Relaxed surfaces of RhGe (P213)

Miller indices refer to the conventional cell with roughly a = 4.9 Å. A slab's termination, or an adsorbate's site, needn't be the most stable one. Unless it was free, the lattice is the bulk crystal's, which may come from another functional.

A (100) slab with Ge6 beyond the crystal's formula (Ge20Rh14), relaxed in r2SCAN:
34
Lattice="4.9057 0 0 0 9.8115 0 0 0 24.973" pbc="T T F"
Ge 2.813 2.899 7.444
Ge 3.251 8.127 7.373
Ge 0.682 1.401 8.118
Ge 1.219 6.519 8.2
Rh 3.146 0.538 8.415
Rh 4.16 3.165 9.511
Ge 1.624 4.16 9.515
Rh 4.364 7.837 9.477
Ge 1.612 8.974 9.675
Ge 4.072 5.565 10.328
Ge 4.152 0.831 10.596
Rh 1.77 1.821 10.692
Rh 1.937 6.723 10.665
Rh 0.68 4.267 11.896
Ge 3.261 3.284 12.013
Rh 0.693 9.147 11.966
Ge 3.292 8.175 12.092
Ge 0.839 6.542 12.881
Ge 0.808 1.622 12.96
Rh 3.146 5.57 13.007
Rh 3.133 0.638 13.077
Rh 4.222 3.085 14.281
Rh 4.39 7.994 14.308
Ge 1.699 4.074 14.377
Ge 1.619 9.152 14.645
Ge 4.064 5.744 15.298
Ge 4.077 0.746 15.458
Rh 1.708 1.741 15.462
Rh 1.911 6.88 15.496
Rh 0.693 4.368 16.558
Ge 3.671 8.198 16.773
Ge 3.135 3.505 16.855
Ge 0.361 2.007 17.529
Ge 0.798 6.59 17.6

A (100) slab with Ge4 beyond the crystal's formula (Ge22Rh18), relaxed in r2SCAN:
40
Lattice="6.9378 0 0 0 6.9378 0 0 0 25.4545" pbc="T T F"
Ge 0.654 6.762 7.136
Ge 6.833 4.254 7.352
Ge 3.567 1.117 7.487
Rh 4.553 3.405 7.611
Ge 2.963 5.123 8.198
Ge 6.296 1.71 8.308
Rh 1.725 2.553 8.492
Rh 5.224 6.163 8.473
Rh 0.893 5.267 9.48
Ge 1.793 0.594 9.885
Rh 4.243 1.742 9.861
Ge 5.251 4.116 9.89
Ge 5.802 0.024 10.709
Ge 2.368 3.535 10.684
Rh 0.035 2.69 10.894
Rh 3.476 6.021 10.894
Rh 0.844 0.014 12.082
Rh 4.417 3.525 12.179
Ge 3.493 1.167 12.273
Ge 0.029 4.634 12.355
Ge 6.363 1.764 13.141
Ge 2.915 5.236 13.142
Rh 1.781 2.624 13.272
Rh 5.226 6.101 13.378
Rh 4.271 1.729 14.549
Rh 0.971 5.244 14.562
Ge 5.212 4.068 14.72
Ge 1.809 0.634 14.79
Ge 5.795 0.078 15.582
Rh 6.926 2.52 15.587
Ge 2.376 3.491 15.552
Rh 3.539 6.092 15.98
Rh 4.427 3.481 16.967
Rh 0.82 6.929 16.966
Ge 6.907 4.559 17.143
Ge 3.399 1.225 17.262
Rh 1.672 2.815 17.837
Ge 6.32 1.836 17.97
Ge 2.517 5.089 18.093
Ge 5.016 5.836 18.329

A (100) slab with Ge2 beyond the crystal's formula (Ge12Rh10), relaxed in r2SCAN:
22
Lattice="4.9057 0 0 0 4.9057 0 0 0 27.4259" pbc="T T F"
Ge 1.714 3.053 7.342
Ge 3.441 0.637 8.022
Rh 4.265 3.02 8.305
Rh 1.791 4.28 9.462
Ge 0.818 1.603 9.634
Ge 4.074 4.124 10.476
Rh 3.038 1.835 10.702
Rh 0.582 0.619 11.92
Ge 1.611 3.267 12.065
Ge 3.235 0.816 12.935
Rh 4.279 3.071 13.108
Rh 1.826 4.288 14.318
Ge 0.782 1.637 14.491
Ge 4.063 4.092 15.361
Rh 3.035 1.834 15.506
Rh 0.586 0.617 16.724
Ge 1.622 3.234 16.95
Ge 3.271 0.85 17.792
Rh 4.244 3.079 17.964
Rh 1.813 4.338 19.121
Ge 0.988 1.816 19.404
Ge 4.167 4.306 20.084

A (100) slab with Ge2 beyond the crystal's formula (Ge20Rh18), relaxed in r2SCAN:
38
Lattice="6.9378 0 0 0 6.9378 0 0 0 25.4545" pbc="T T F"
Ge 1.919 0.882 7.531
Ge 5.122 4.055 7.523
Rh 4.18 1.762 7.664
Ge 2.348 3.628 8.151
Ge 5.755 0.048 8.261
Rh 0.045 2.667 8.514
Rh 3.485 5.931 8.471
Rh 0.848 0.018 9.606
Ge 6.885 4.663 9.824
Ge 3.453 1.103 9.92
Rh 4.439 3.455 9.879
Ge 6.321 1.746 10.724
Ge 2.833 5.143 10.671
Rh 1.739 2.551 10.934
Rh 5.159 6.124 10.897
Rh 0.867 5.182 12.064
Rh 4.26 1.672 12.219
Ge 1.724 0.555 12.312
Ge 5.163 4.052 12.281
Ge 5.751 6.893 13.148
Ge 2.311 3.462 13.168
Rh 6.883 2.602 13.258
Rh 3.433 6.002 13.38
Rh 0.797 6.915 14.507
Rh 4.398 3.456 14.561
Ge 3.43 1.101 14.736
Ge 6.929 4.58 14.77
Ge 6.309 1.716 15.526
Rh 1.74 2.678 15.578
Ge 2.93 5.154 15.648
Rh 5.212 6.066 15.862
Rh 4.188 1.75 16.961
Rh 0.941 5.242 16.95
Ge 5.242 4.019 17.198
Ge 1.886 0.617 17.286
Rh 0.02 2.44 17.788
Ge 6.063 0.192 17.933
Ge 2.32 3.376 17.937

A (100) slab with Ge6 beyond the crystal's formula (Ge22Rh16), relaxed in r2SCAN:
38
Lattice="6.9378 0 0 0 6.9378 0 0 0 28.2357" pbc="T T F"
Ge 5.719 0.236 7.794
Ge 6.636 4.761 8.797
Ge 3.621 1.17 8.917
Ge 6.407 2.154 9.395
Ge 2.795 4.885 9.654
Rh 1.874 2.54 9.958
Rh 4.88 6.063 9.993
Rh 4.437 1.75 11.144
Rh 0.731 5.209 11.088
Ge 1.644 0.509 11.2
Ge 5.275 4.022 11.242
Ge 2.381 3.533 12.124
Ge 5.799 6.93 12.113
Rh 0.069 2.59 12.301
Rh 3.352 6.06 12.335
Rh 0.876 0.027 13.562
Ge 3.457 1.163 13.642
Rh 4.41 3.468 13.552
Ge 0 4.619 13.685
Ge 6.372 1.749 14.56
Ge 2.871 5.178 14.574
Rh 1.766 2.68 14.687
Rh 5.197 6.073 14.658
Rh 4.34 1.618 15.887
Rh 0.836 5.27 15.942
Ge 1.794 0.644 16.101
Ge 5.198 4.065 16.124
Ge 2.283 3.539 17.002
Ge 5.714 6.852 17.016
Rh 0.012 2.7 17.096
Rh 3.473 5.933 17.132
Rh 4.326 3.14 18.238
Rh 0.805 0.135 18.269
Ge 3.154 1.053 18.578
Ge 0.415 4.672 18.838
Ge 6.37 1.873 19.318
Ge 3.023 4.905 19.429
Ge 5.44 3.978 20.436

A (100) slab with Ge4 beyond the crystal's formula (Ge14Rh10), relaxed in r2SCAN:
24
Lattice="4.9057 0 0 0 4.9057 0 0 0 27.9074" pbc="T T F"
Ge 0.69 0.22 7.079
Ge 1.82 2.89 7.32
Ge 3.327 0.813 8.223
Rh 4.32 3.058 8.51
Rh 1.782 4.341 9.514
Ge 0.8 1.665 9.873
Ge 4.003 4.139 10.666
Rh 3.007 1.877 10.909
Rh 0.548 0.57 12.065
Ge 1.597 3.26 12.316
Ge 3.244 0.819 13.136
Rh 4.302 3.022 13.389
Rh 1.849 4.336 14.518
Ge 0.791 1.634 14.771
Ge 4.05 4.099 15.592
Rh 3.001 1.883 15.842
Rh 0.554 0.576 16.998
Ge 1.55 3.22 17.241
Ge 3.253 0.788 18.034
Rh 4.235 3.017 18.393
Rh 1.867 4.3 19.397
Ge 0.874 1.64 19.685
Ge 4.273 4.469 20.587
Ge 3.143 2.233 20.828

A (100) slab with Ge8 beyond the crystal's formula (Ge22Rh14), relaxed in r2SCAN:
36
Lattice="6.9378 0 0 0 6.9378 0 0 0 28.2357" pbc="T T F"
Ge 6.273 6.891 7.974
Ge 3.889 0.863 8.629
Ge 6.856 4.481 8.944
Ge 6.404 1.794 9.719
Ge 2.831 5.765 9.728
Rh 5.213 5.948 10.098
Rh 4.14 1.638 11.052
Rh 0.935 5.172 11.089
Ge 5.107 3.878 11.244
Ge 1.648 0.716 11.265
Ge 2.386 3.358 11.84
Ge 5.753 0.01 12.202
Rh 0.031 2.562 12.215
Rh 3.417 6.076 12.352
Rh 4.276 3.381 13.521
Rh 0.879 6.933 13.544
Ge 0.037 4.582 13.647
Ge 3.325 1.101 13.756
Ge 6.308 1.709 14.493
Ge 2.847 5.126 14.564
Rh 1.632 2.615 14.72
Rh 5.218 6.037 14.672
Rh 4.355 1.672 15.893
Ge 5.226 4.017 16.023
Rh 0.826 5.243 15.991
Ge 1.617 0.648 16.374
Ge 2.137 3.392 17.013
Ge 5.925 6.831 16.952
Rh 3.441 6.137 17.116
Rh 6.85 2.401 17.19
Rh 4.223 3.493 18.132
Ge 4.034 1.1 18.489
Ge 0.069 4.682 18.507
Ge 2.763 5.146 19.284
Ge 6.061 2.176 19.607
Ge 5.166 4.56 20.258

A (100) slab with Ge2 beyond the crystal's formula (Ge20Rh18), relaxed in r2SCAN:
38
Lattice="4.9057 0 0 0 9.8115 0 0 0 27.4259" pbc="T T F"
Ge 0.704 1.632 7.45
Rh 3.069 2.041 8.276
Ge 4.361 4.07 8.261
Rh 0.792 0.574 9.566
Ge 1.542 8.055 9.618
Ge 1.629 3.296 9.693
Rh 0.584 5.651 9.716
Ge 3.269 0.621 10.281
Ge 3.099 5.869 10.403
Rh 4.307 2.916 10.737
Rh 4.181 8.073 10.679
Rh 1.854 4.245 11.918
Rh 1.791 9.099 12.007
Ge 0.872 1.583 12.074
Ge 0.775 6.59 12.077
Ge 4.113 4.083 12.895
Ge 4.091 9.038 12.941
Rh 3.056 1.82 13.142
Rh 3.093 6.718 13.057
Rh 0.603 5.539 14.284
Rh 0.64 0.641 14.369
Ge 1.66 3.276 14.531
Ge 1.638 8.133 14.484
Ge 3.228 0.769 15.348
Ge 3.325 5.776 15.351
Rh 4.244 8.072 15.418
Rh 4.307 3.113 15.507
Rh 1.854 4.443 16.689
Rh 1.728 9.097 16.747
Ge 0.646 1.489 17.022
Ge 0.816 6.738 17.145
Rh 3.037 1.708 17.71
Ge 4.082 4.062 17.733
Ge 3.995 9.115 17.808
Rh 3.245 6.785 17.86
Rh 0.616 5.317 19.15
Ge 1.908 3.288 19.165
Ge 3.157 5.727 19.976

A (100) slab with Ge12 beyond the crystal's formula (Ge28Rh16), relaxed in r2SCAN:
44
Lattice="6.9378 0 0 0 6.9378 0 0 0 30.6886" pbc="T T F"
Ge 0.474 0.722 8.379
Ge 5.568 4.013 9.027
Ge 3.048 4.154 9.229
Ge 2.55 6.68 9.29
Ge 0.922 2.82 9.62
Ge 5.615 6.473 9.74
Rh 0.763 0.053 11.129
Ge 3.336 1.27 11.222
Rh 4.34 3.528 11.314
Ge 6.704 4.646 11.385
Ge 2.674 5.341 11.949
Ge 6.093 1.812 12.086
Rh 1.471 2.758 12.164
Rh 4.973 6.271 12.325
Rh 0.723 5.34 13.547
Ge 1.618 0.728 13.634
Rh 4.025 1.861 13.61
Ge 5.004 4.232 13.743
Ge 2.165 3.604 14.515
Ge 5.612 0.19 14.57
Rh 6.744 2.794 14.705
Rh 3.315 6.214 14.827
Rh 0.7 0.198 15.889
Rh 4.17 3.617 15.959
Ge 3.24 1.312 16.131
Ge 6.846 4.789 16.155
Ge 6.173 1.919 16.934
Rh 1.577 2.9 17.063
Ge 2.753 5.33 17.07
Rh 5.11 6.225 17.151
Rh 4.121 1.946 18.377
Rh 0.729 5.472 18.517
Ge 1.665 0.848 18.627
Ge 5.061 4.251 18.705
Ge 5.765 0.23 19.319
Rh 6.874 2.594 19.37
Ge 2.202 3.599 19.45
Rh 3.428 6.157 19.567
Ge 3.934 1.322 20.962
Ge 0.658 6.022 21.066
Ge 6.254 3.899 21.432
Ge 3.725 4.367 21.405
Ge 6.399 1.375 21.671
Ge 2.756 6.449 22.316

A (100) slab with Ge10 beyond the crystal's formula (Ge24Rh14), relaxed in r2SCAN:
38
Lattice="6.9378 0 0 0 6.9378 0 0 0 27.4259" pbc="T T F"
Ge 1.968 1.233 7.955
Ge 5.649 0.022 8.212
Ge 2.215 3.768 8.219
Ge 4.751 4.578 8.355
Ge 0.072 4.471 9.578
Rh 0.812 6.907 9.627
Ge 3.743 1.001 9.713
Ge 6.475 1.924 10.431
Ge 2.767 5.134 10.426
Rh 1.947 2.567 10.624
Rh 5.043 5.896 10.647
Rh 4.484 1.685 11.914
Ge 1.723 0.522 12.044
Rh 0.767 5.11 11.955
Ge 5.297 3.984 12.132
Ge 2.442 3.441 12.891
Ge 5.864 6.844 12.886
Rh 0.136 2.469 13.06
Rh 3.474 6.012 13.057
Rh 4.458 3.342 14.349
Rh 0.926 6.892 14.343
Ge 3.482 1.046 14.505
Ge 0.084 4.504 14.533
Ge 2.939 5.126 15.284
Ge 6.413 1.695 15.352
Rh 1.814 2.695 15.467
Rh 5.245 5.906 15.48
Rh 4.359 1.512 16.766
Rh 1.034 5.345 16.775
Ge 1.777 0.69 16.98
Ge 5.003 3.917 16.986
Ge 5.915 6.641 17.693
Rh 0.012 2.631 17.792
Ge 2.457 3.374 17.838
Ge 2.367 5.632 19.055
Ge 3.172 1.223 19.169
Ge 6.919 4.734 19.195
Ge 5.698 1.468 19.465
